Relaxed point defects in Ti2GeSi3 (C2221)

Each is one defect in a periodic cell, named by the atoms that it adds and removes. Nearby atoms may have rearranged, and its site needn't be the most stable one. Unless it was free, the lattice is the bulk crystal's, which may come from another functional.

One interstitial C atom (CGe12Si36Ti24), relaxed in LDA with the lattice free:
73
Lattice="9.5526 -0.0007 0.0086 -4.7686 -0.0053 8.526 7.1654 -12.3128 0.015" pbc="T T T"
Si 8.372 -6.878 0.021
Si 13.145 -6.87 0.024
Si 5.961 -2.782 0.019
Si 10.77 -2.777 0.037
Si 15.593 -10.818 0.191
Si 8.307 -1.588 0.186
Si 11.953 -11.629 2.077
Ti 9.551 -10.273 2.115
Ge 7.156 -8.895 2.133
Ge 11.927 -8.913 2.135
Si 4.761 -7.514 2.128
Si 9.546 -7.524 2.132
Ti 7.152 -6.167 2.129
Ti 11.929 -6.168 2.136
Ge 4.761 -4.815 2.129
Ge 9.544 -4.828 2.135
Si 2.382 -3.426 2.13
Si 7.151 -3.444 2.137
Ti 4.759 -2.062 2.108
Ge 2.362 -0.709 2.067
Ge 7.165 -0.659 2.146
Si 7.144 -11.683 2.155
Ti 14.303 -10.261 2.166
Ti 0.013 -2.086 2.173
Si 8.25 -10.929 4.148
Ti 3.594 -0.022 4.141
Si 13.08 -10.997 4.245
Si 5.931 -6.869 4.239
Si 10.71 -6.878 4.243
Si 3.538 -2.762 4.23
Si 8.324 -2.779 4.248
Si 6.001 -1.41 4.189
Si 5.924 -9.581 4.29
Si 10.719 -9.591 4.28
Ti 3.583 -8.23 4.252
Ti 8.366 -8.238 4.266
Si 3.545 -5.478 4.284
Si 8.318 -5.492 4.29
Ti 1.198 -4.129 4.251
Ti 5.965 -4.123 4.267
Si 1.18 -1.361 4.281
Ti -1.19 -0.025 4.28
Ge 9.46 -11.603 6.193
Si 4.823 -0.757 6.196
Ge 4.764 -11.636 6.404
Ti 11.892 -10.371 6.426
Ti 7.164 -10.294 6.39
Si 9.543 -8.951 6.404
Si 4.754 -8.939 6.388
Ge 2.378 -7.561 6.388
Ge 7.151 -7.545 6.393
Ti 4.766 -6.184 6.394
Ti 9.545 -6.183 6.398
Si 2.381 -4.817 6.386
Si 7.158 -4.827 6.394
Ge 0.003 -3.435 6.382
Ge 4.765 -3.407 6.403
Ti 7.133 -2.068 6.391
Ti 2.42 -1.993 6.423
Si -0.014 -0.743 6.39
C 3.698 -0.071 7.617
Si 6.004 -10.975 8.536
Si 3.624 -9.603 8.498
Si 8.379 -9.585 8.509
Ti 1.171 -8.229 8.519
Ti 5.95 -8.241 8.522
Si 1.217 -5.49 8.496
Si 5.997 -5.493 8.501
Ti 3.568 -4.153 8.524
Ti -1.206 -4.13 8.516
Si -1.165 -1.393 8.48
Ti -3.684 -0.038 8.482
Ti 1.265 -0.035 8.472
